Relaxed structures from a DFT study of Ru on W's site at the 1/2⟨111⟩ 71° mixed dislocation in W (Im-3m)

They can include metastable forms and reference structures, such as a clean host or a free molecule. Learned potentials proposed many of the starting structures, and made any amorphous part.

The defect in the dipole's cell (RuW608), relaxed in PBEsol with the first 414 atoms held:
609
Lattice="37.532 0 -0.4553 1.2473 31.2353 0.4388 0 0 8.1959" pbc="T T T"
W 36.922 8.81 -0.157
W 33.022 10.916 -0.154
W 36.726 13.341 -0.213
W 25.342 1.913 -0.13
W 33.29 2.059 -0.055
W 29.279 4.149 -0.1
W 21.42 4.219 -0.142
W 37.208 4.397 -0.07
W 25.363 6.362 -0.116
W 33.159 6.452 -0.11
W 17.566 6.561 -0.118
W 29.231 8.595 -0.12
W 21.526 8.669 -0.101
W 25.385 10.83 -0.106
W 17.797 11.057 -0.054
W 37.399 0.061 0.01
W 13.908 8.953 -0.039
W 6.756 9.249 0.12
W 10.371 11.446 0.058
W 6.653 13.708 0.131
W 2.994 11.273 0.212
W 3.523 6.744 0.343
W 3.838 2.419 0.469
W 7.911 0.322 0.568
W 7.907 4.784 0.565
W 15.943 0.062 0.672
W 20.04 2.066 0.737
W 11.978 2.424 0.666
W 35.546 11.012 0.735
W 27.98 1.911 0.811
W 24.043 4.155 0.781
W 31.907 4.207 0.823
W 16.131 4.413 0.751
W 27.957 6.356 0.797
W 20.171 6.474 0.792
W 35.771 6.537 0.798
W 12.288 6.76 0.789
W 24.091 8.611 0.802
W 31.803 8.641 0.783
W 16.423 8.842 0.838
W 27.934 10.818 0.79
W 20.313 10.959 0.836
W 35.968 2.169 0.872
W 12.826 11.303 0.92
W 16.62 13.393 0.892
W 9.076 9.259 1.008
W 9.16 13.718 0.997
W 12.926 15.843 0.955
W 9.161 18.182 1.005
W 5.337 20.39 1.029
W 12.977 20.359 0.983
W 1.452 22.523 1.033
W 9.16 22.655 1.008
W 13.052 24.835 1.013
W 5.264 24.85 1.003
W 1.271 26.945 0.972
W 9.16 27.111 1.008
W 5.193 29.272 0.968
W 13.122 29.267 1.047
W 5.451 11.428 1.072
W 1.678 13.475 1.123
W 5.385 15.907 1.051
W 1.591 18.018 1.079
W 1.912 8.925 1.174
W 2.36 4.516 1.311
W 6.277 6.861 1.318
W 33.258 31.059 1.315
W 2.561 0.18 1.399
W 6.558 2.53 1.437
W 37.383 29.07 1.386
W 10.575 0.283 1.526
W 37.806 20.226 1.523
W 37.581 24.701 1.46
W 14.682 2.297 1.61
W 10.719 4.663 1.593
W 34.229 13.221 1.635
W 37.92 15.684 1.569
W 22.698 1.971 1.667
W 30.627 1.967 1.747
W 26.66 4.128 1.707
W 18.784 4.309 1.671
W 34.549 4.293 1.742
W 22.768 6.404 1.702
W 30.556 6.389 1.712
W 14.949 6.658 1.708
W 26.66 8.584 1.707
W 18.968 8.748 1.732
W 34.368 8.715 1.682
W 30.483 10.849 1.685
W 22.843 10.88 1.731
W 11.452 9.096 1.848
W 15.3 11.17 1.795
W 19.111 13.28 1.779
W 15.421 15.735 1.838
W 7.911 11.514 1.931
W 11.654 13.638 1.864
W 7.902 15.95 1.929
W 11.69 18.141 1.892
W 15.507 20.279 1.878
W 7.886 20.421 1.924
W 4.017 22.598 1.932
W 11.729 22.629 1.912
W 15.649 24.765 1.923
W 7.863 24.883 1.917
W 3.912 27.032 1.891
W 11.777 27.084 1.933
W 7.839 29.327 1.903
W 4.376 9.074 2.019
W 4.16 13.613 1.998
W 4.102 18.114 1.963
W 15.78 29.173 1.978
W 19.877 31.177 2.043
W 0.517 11.131 2.072
W 0.861 6.637 2.158
W 35.952 31.177 2.249
W 5.245 0.282 2.342
W 1.129 2.289 2.257
W 5.096 4.655 2.27
W 9.261 2.533 2.429
W 13.256 0.18 2.469
W 17.369 2.176 2.541
W 9.531 6.867 2.54
W 36.726 13.341 2.519
W 25.342 1.913 2.602
W 29.279 4.149 2.632
W 21.42 4.219 2.59
W 13.451 4.529 2.555
W 25.363 6.362 2.616
W 33.159 6.452 2.622
W 17.566 6.561 2.614
W 29.231 8.595 2.612
W 21.526 8.669 2.631
W 36.922 8.81 2.575
W 25.385 10.83 2.626
W 33.022 10.916 2.578
W 37.399 0.061 2.742
W 33.29 2.059 2.677
W 37.208 4.397 2.662
W 13.908 8.953 2.693
W 17.797 11.057 2.678
W 14.137 13.515 2.74
W 10.371 11.446 2.79
W 10.42 15.925 2.807
W 14.206 18.062 2.78
W 6.628 18.173 2.849
W 10.435 20.409 2.82
W 6.588 22.644 2.835
W 14.294 22.57 2.815
W 2.66 24.786 2.824
W 10.456 24.877 2.831
W 6.541 27.09 2.815
W 2.529 29.18 2.769
W 10.478 29.326 2.844
W 6.756 9.249 2.852
W 2.994 11.273 2.944
W 6.653 13.708 2.863
W 2.88 15.809 2.904
W 2.798 20.323 2.869
W 14.401 27.02 2.856
W 3.523 6.744 3.075
W 3.838 2.419 3.201
W 7.911 0.322 3.3
W 7.907 4.784 3.297
W 15.943 0.062 3.404
W 11.978 2.424 3.398
W 27.98 1.911 3.543
W 20.04 2.066 3.469
W 24.043 4.155 3.513
W 16.131 4.413 3.483
W 27.957 6.356 3.529
W 20.171 6.474 3.524
W 35.771 6.537 3.53
W 12.288 6.76 3.521
W 24.091 8.611 3.534
W 31.803 8.641 3.515
W 27.934 10.818 3.522
W 35.546 11.012 3.467
W 35.968 2.169 3.604
W 31.907 4.207 3.555
W 16.423 8.842 3.57
W 20.313 10.959 3.568
W 16.62 13.393 3.624
W 9.076 9.259 3.741
W 12.826 11.303 3.652
W 9.16 13.718 3.729
W 12.926 15.843 3.687
W 9.161 18.182 3.737
W 12.977 20.359 3.715
W 9.16 22.655 3.74
W 13.052 24.835 3.745
W 5.264 24.85 3.735
W 1.271 26.945 3.704
W 9.16 27.111 3.74
W 5.193 29.272 3.7
W 5.451 11.428 3.804
W 5.385 15.907 3.783
W 1.591 18.018 3.811
W 5.337 20.39 3.761
W 1.452 22.523 3.765
W 13.122 29.267 3.779
W 1.912 8.925 3.906
W 1.678 13.475 3.855
W 2.36 4.516 4.043
W 6.277 6.861 4.05
W 33.258 31.059 4.047
W 2.561 0.18 4.131
W 37.383 29.07 4.118
W 6.558 2.53 4.169
W 37.581 24.701 4.192
W 10.576 0.283 4.258
W 14.682 2.297 4.342
W 10.719 4.663 4.325
W 37.92 15.684 4.301
W 37.806 20.226 4.255
W 22.698 1.971 4.399
W 26.66 4.128 4.439
W 18.784 4.309 4.403
W 22.768 6.404 4.434
W 30.556 6.389 4.444
W 14.949 6.658 4.44
W 26.66 8.584 4.439
W 34.368 8.715 4.414
W 30.483 10.849 4.417
W 34.229 13.221 4.367
W 30.627 1.967 4.479
W 34.549 4.293 4.474
W 18.968 8.748 4.464
W 22.843 10.88 4.463
W 15.3 11.17 4.526
W 19.111 13.28 4.511
W 11.452 9.096 4.58
W 11.655 13.638 4.596
W 15.421 15.735 4.57
W 11.69 18.141 4.624
W 15.507 20.279 4.61
W 11.729 22.629 4.644
W 7.863 24.883 4.649
W 3.912 27.032 4.623
W 7.839 29.327 4.635
W 7.911 11.514 4.663
W 4.16 13.613 4.73
W 7.902 15.95 4.661
W 4.102 18.114 4.695
W 7.886 20.421 4.656
W 4.017 22.598 4.664
W 15.649 24.765 4.655
W 11.777 27.084 4.665
W 15.78 29.173 4.71
W 4.376 9.074 4.751
W 0.517 11.131 4.804
W 19.877 31.177 4.775
W 0.861 6.637 4.89
W 1.129 2.289 4.989
W 5.096 4.655 5.002
W 35.952 31.177 4.981
W 5.245 0.282 5.074
W 13.256 0.18 5.201
W 9.261 2.533 5.161
W 25.342 1.913 5.334
W 17.369 2.176 5.273
W 21.42 4.219 5.322
W 13.451 4.529 5.287
W 25.363 6.362 5.348
W 17.566 6.561 5.346
W 9.53 6.866 5.272
W 29.231 8.595 5.344
W 36.922 8.81 5.307
W 33.022 10.916 5.31
W 36.726 13.341 5.251
W 33.29 2.059 5.409
W 29.279 4.149 5.364
W 37.207 4.397 5.394
W 33.159 6.452 5.354
W 21.526 8.669 5.363
W 13.908 8.953 5.425
W 25.385 10.83 5.358
W 17.797 11.057 5.41
W 37.399 0.061 5.474
W 10.371 11.446 5.522
W 14.137 13.515 5.472
W 10.42 15.925 5.539
W 14.206 18.062 5.511
W 14.294 22.57 5.547
W 6.541 27.09 5.547
W 2.529 29.18 5.501
W 6.756 9.249 5.584
W 6.653 13.708 5.595
W 2.88 15.809 5.636
W 6.628 18.173 5.581
W 2.798 20.323 5.601
W 10.435 20.409 5.552
W 6.588 22.644 5.567
W 2.66 24.786 5.556
W 10.456 24.877 5.563
W 14.401 27.02 5.588
W 10.478 29.326 5.576
W 2.994 11.273 5.676
W 3.523 6.744 5.807
W 3.838 2.419 5.933
W 7.911 0.322 6.032
W 7.907 4.784 6.029
W 15.943 0.062 6.136
W 11.978 2.424 6.13
W 20.04 2.066 6.201
W 24.043 4.155 6.245
W 16.131 4.413 6.215
W 31.803 8.641 6.246
W 35.546 11.012 6.199
W 27.98 1.911 6.275
W 35.968 2.169 6.336
W 31.907 4.207 6.287
W 27.957 6.356 6.261
W 20.171 6.474 6.256
W 35.771 6.537 6.262
W 12.288 6.76 6.253
W 24.091 8.611 6.266
W 16.423 8.842 6.302
W 27.934 10.818 6.254
W 20.313 10.959 6.3
W 12.826 11.303 6.384
W 16.62 13.393 6.356
W 12.926 15.843 6.419
W 12.977 20.359 6.447
W 1.271 26.945 6.436
W 5.193 29.272 6.432
W 9.076 9.26 6.472
W 5.451 11.428 6.536
W 9.16 13.718 6.46
W 5.385 15.907 6.515
W 1.591 18.018 6.543
W 9.161 18.182 6.469
W 5.337 20.39 6.493
W 1.452 22.523 6.497
W 9.16 22.655 6.472
W 13.052 24.835 6.477
W 5.264 24.85 6.467
W 9.16 27.111 6.472
W 13.122 29.267 6.511
W 1.912 8.925 6.638
W 1.678 13.475 6.587
W 2.36 4.516 6.775
W 6.277 6.861 6.782
W 33.258 31.059 6.779
W 2.561 0.18 6.863
W 6.558 2.53 6.901
W 37.581 24.701 6.924
W 37.383 29.07 6.85
W 10.575 0.283 6.99
W 37.92 15.684 7.033
W 37.806 20.226 6.987
W 22.698 1.971 7.132
W 14.682 2.297 7.074
W 18.784 4.309 7.135
W 10.719 4.663 7.057
W 34.368 8.715 7.146
W 30.483 10.849 7.149
W 34.229 13.221 7.099
W 30.627 1.967 7.211
W 26.66 4.128 7.171
W 34.549 4.293 7.206
W 22.768 6.404 7.166
W 30.556 6.389 7.176
W 14.949 6.658 7.172
W 26.66 8.584 7.171
W 18.968 8.748 7.196
W 22.843 10.88 7.195
W 19.111 13.28 7.243
W 11.452 9.096 7.312
W 15.3 11.17 7.259
W 11.654 13.638 7.328
W 15.421 15.735 7.302
W 15.507 20.279 7.342
W 7.911 11.514 7.395
W 7.902 15.95 7.393
W 4.102 18.114 7.427
W 11.69 18.141 7.356
W 7.886 20.421 7.388
W 4.017 22.598 7.396
W 11.729 22.629 7.376
W 15.649 24.765 7.387
W 7.863 24.883 7.381
W 3.912 27.032 7.355
W 11.777 27.084 7.397
W 15.78 29.173 7.442
W 7.839 29.327 7.367
W 4.376 9.074 7.483
W 0.517 11.131 7.536
W 4.16 13.613 7.462
W 19.877 31.177 7.507
W 0.861 6.637 7.622
W 1.129 2.289 7.721
W 5.096 4.655 7.734
W 35.952 31.177 7.713
W 5.245 0.282 7.806
W 13.256 0.18 7.933
W 9.261 2.532 7.893
W 17.369 2.176 8.005
W 13.451 4.529 8.019
W 9.531 6.866 8.004
W 14.137 13.515 8.204
W 14.206 18.062 8.244
W 2.529 29.18 8.234
W 10.42 15.925 8.271
W 6.628 18.173 8.313
W 2.798 20.323 8.333
W 10.435 20.409 8.284
W 6.588 22.644 8.299
W 14.294 22.57 8.279
W 2.66 24.786 8.288
W 10.456 24.877 8.295
W 14.401 27.02 8.32
W 6.541 27.09 8.279
W 10.478 29.326 8.308
W 2.88 15.809 8.368
W 29.192 13.067 -0.136
W 21.614 13.178 -0.066
W 26.374 24.359 0.217
W 22.382 26.702 0.163
W 22.568 31.054 0.246
W 26.565 28.701 0.293
W 30.575 30.958 0.374
W 30.731 26.589 0.452
W 34.693 28.951 0.457
W 35.297 20.112 0.641
W 34.96 24.602 0.555
W 35.431 15.556 0.688
W 31.656 17.635 0.713
W 31.408 22.179 0.681
W 24.13 13.097 0.821
W 31.717 13.127 0.75
W 27.919 15.291 0.783
W 24.16 17.591 0.849
W 27.901 19.732 0.77
W 24.374 22.136 0.839
W 20.398 15.503 0.875
W 16.709 17.96 0.935
W 20.521 20.069 0.917
W 16.853 22.492 0.982
W 20.881 24.579 1.005
W 17.039 26.93 1.043
W 25.117 26.56 1.128
W 21.144 28.939 1.106
W 25.246 30.954 1.192
W 29.266 28.71 1.284
W 29.547 24.381 1.408
W 33.463 26.724 1.405
W 33.893 22.318 1.535
W 34.138 17.769 1.589
W 30.357 19.828 1.633
W 26.659 13.057 1.708
W 30.435 15.335 1.66
W 26.659 17.526 1.711
W 26.726 21.978 1.701
W 22.893 15.395 1.758
W 19.2 17.846 1.82
W 22.993 19.934 1.789
W 19.398 22.397 1.874
W 23.548 24.472 1.928
W 19.695 26.824 1.964
W 23.852 28.804 2.054
W 27.909 30.916 2.149
W 27.926 26.458 2.167
W 31.985 28.822 2.248
W 36.145 26.842 2.33
W 36.426 22.429 2.414
W 32.3 24.494 2.371
W 32.938 15.434 2.54
W 36.625 17.899 2.471
W 32.815 19.976 2.498
W 29.192 13.068 2.596
W 25.399 15.311 2.639
W 29.163 17.54 2.576
W 25.445 19.789 2.649
W 29.04 21.995 2.593
W 21.614 13.177 2.666
W 17.91 15.62 2.723
W 21.682 17.721 2.705
W 21.918 22.285 2.744
W 18.024 20.183 2.767
W 18.258 24.678 2.831
W 26.323 24.369 2.937
W 22.38 26.703 2.895
W 18.455 29.061 2.906
W 26.564 28.701 3.024
W 22.567 31.055 2.978
W 30.575 30.957 3.106
W 30.728 26.585 3.183
W 34.693 28.951 3.189
W 34.96 24.602 3.287
W 35.431 15.556 3.42
W 31.656 17.634 3.444
W 35.298 20.111 3.372
W 31.426 22.172 3.424
W 31.717 13.127 3.482
W 27.919 15.29 3.513
W 27.901 19.731 3.509
W 24.131 13.099 3.553
W 20.399 15.504 3.607
W 24.166 17.602 3.581
W 20.52 20.07 3.649
W 24.366 22.134 3.589
W 16.709 17.96 3.666
W 16.853 22.492 3.714
W 20.878 24.58 3.738
W 17.039 26.93 3.775
W 21.144 28.938 3.838
W 25.123 26.56 3.87
W 25.247 30.954 3.924
W 29.265 28.709 4.016
W 29.558 24.374 4.142
W 33.464 26.724 4.136
W 34.137 17.769 4.321
W 33.9 22.316 4.267
W 26.659 13.057 4.441
W 30.435 15.336 4.392
W 26.659 17.523 4.446
W 30.357 19.823 4.371
W 26.725 21.965 4.435
W 22.893 15.393 4.49
W 22.993 19.934 4.523
W 19.2 17.846 4.553
W 19.402 22.398 4.606
W 23.548 24.478 4.659
W 19.695 26.824 4.696
W 23.85 28.807 4.787
W 27.922 26.445 4.898
W 27.909 30.915 4.881
W 31.984 28.823 4.979
W 36.427 22.428 5.147
W 32.305 24.496 5.102
W 36.146 26.841 5.062
W 36.625 17.899 5.203
W 32.815 19.973 5.231
W 29.192 13.067 5.327
W 32.939 15.434 5.272
W 29.167 17.531 5.308
W 29.03 22.001 5.343
W 21.614 13.177 5.397
W 25.4 15.313 5.37
W 21.682 17.723 5.436
W 25.444 19.791 5.392
W 17.91 15.62 5.454
W 18.023 20.183 5.499
W 21.917 22.286 5.481
W 18.257 24.678 5.563
W 22.383 26.702 5.629
W 18.454 29.062 5.638
W 26.331 24.324 5.684
W 22.567 31.056 5.71
W 26.566 28.699 5.758
W 30.575 30.958 5.838
W 30.735 26.59 5.912
W 34.693 28.951 5.921
W 34.96 24.602 6.019
W 35.298 20.11 6.104
W 31.717 13.128 6.214
W 27.918 15.29 6.246
W 35.431 15.556 6.152
W 31.656 17.636 6.179
W 27.902 19.721 6.233
W 31.424 22.174 6.154
W 24.131 13.097 6.285
W 20.399 15.504 6.339
W 24.165 17.6 6.312
W 24.375 22.147 6.318
W 16.709 17.96 6.399
W 20.52 20.069 6.381
W 16.854 22.491 6.445
W 20.879 24.581 6.471
W 17.039 26.93 6.507
W 25.127 26.552 6.602
W 21.144 28.938 6.57
W 29.266 28.71 6.747
W 25.247 30.953 6.655
W 29.584 24.386 6.87
W 33.464 26.725 6.868
W 33.899 22.316 7.001
W 30.435 15.335 7.124
W 34.138 17.769 7.053
W 30.35 19.832 7.104
W 26.659 13.057 7.172
W 22.892 15.392 7.221
W 26.658 17.523 7.178
Ru 26.708 21.913 7.173
W 19.199 17.846 7.285
W 22.996 19.937 7.252
W 19.399 22.397 7.338
W 23.556 24.465 7.39
W 19.695 26.825 7.428
W 23.85 28.808 7.517
W 27.93 26.448 7.627
W 27.91 30.916 7.613
W 31.984 28.823 7.712
W 32.306 24.498 7.838
W 36.145 26.842 7.794
W 36.624 17.899 7.935
W 36.425 22.428 7.879
W 32.938 15.435 8.004
W 29.164 17.537 8.041
W 32.814 19.975 7.962
W 29 22.031 8.042
W 25.401 15.313 8.102
W 25.443 19.79 8.119
W 17.91 15.62 8.186
W 21.682 17.724 8.167
W 18.024 20.183 8.231
W 21.914 22.284 8.21
W 18.258 24.678 8.295
W 18.454 29.061 8.37
